Relaxed crystal structures

SO3 (Ama2), relaxed in r2SCAN+rVV10:
{"group": "Ama2", "cell": {"a": 4.78, "b": 8.93, "c": 4.71}, "sites": [["S", "4b", 0.25, 0.0951, 0.13], ["O", "4a", 0, 0, -0.0198], ["O", "4b", 0.25, 0.075, 0.4261], ["O", "4b", 0.25, 0.235, 0.9915]]}

SO3 (Pna21), relaxed in r2SCAN+rVV10:
{"group": "Pna2_1", "cell": {"a": 4.567, "b": 9.293, "c": 4.766}, "sites": [["S", "4a", 0.2065, 0.1556, 0], ["O", "4a", 0.0973, 0.7922, 0.3687], ["O", "4a", 0.2167, 0.5315, 0.3472], ["O", "4a", 0.2094, 0.1662, 0.2946]]}

SO3 (Cc), relaxed in r2SCAN+rVV10:
{"group": "Cc", "cell": {"a": 4.812, "b": 9.308, "c": 4.557, "beta": 96.5}, "sites": [["S", "4a", 0, 0.9054, 0.2065], ["O", "4a", 0.8698, 0.9573, 0.8865], ["O", "4a", 0.8469, 0.782, 0.2664], ["O", "4a", 0.2937, 0.9155, 0.2453]]}

SO3 (P21/c), relaxed in r2SCAN+rVV10:
{"group": "P2_1/c", "cell": {"a": 4.762, "b": 9.869, "c": 4.563, "beta": 88.65}, "sites": [["S", "4e", 0.9447, 0.1612, 0.7037], ["O", "4e", 0.8126, 0.2118, 0.4032], ["O", "4e", 0.7923, 0.0432, 0.7786], ["O", "4e", 0.2397, 0.1708, 0.6989]]}

SO3 (Cc), relaxed in r2SCAN:
{"group": "Cc", "cell": {"a": 4.997, "b": 9.851, "c": 4.544, "beta": 95.77}, "sites": [["S", "4a", 0, 0.9092, 0.2065], ["O", "4a", 0.8787, 0.9592, 0.8863], ["O", "4a", 0.8468, 0.7945, 0.2672], ["O", "4a", 0.2829, 0.9153, 0.2431]]}
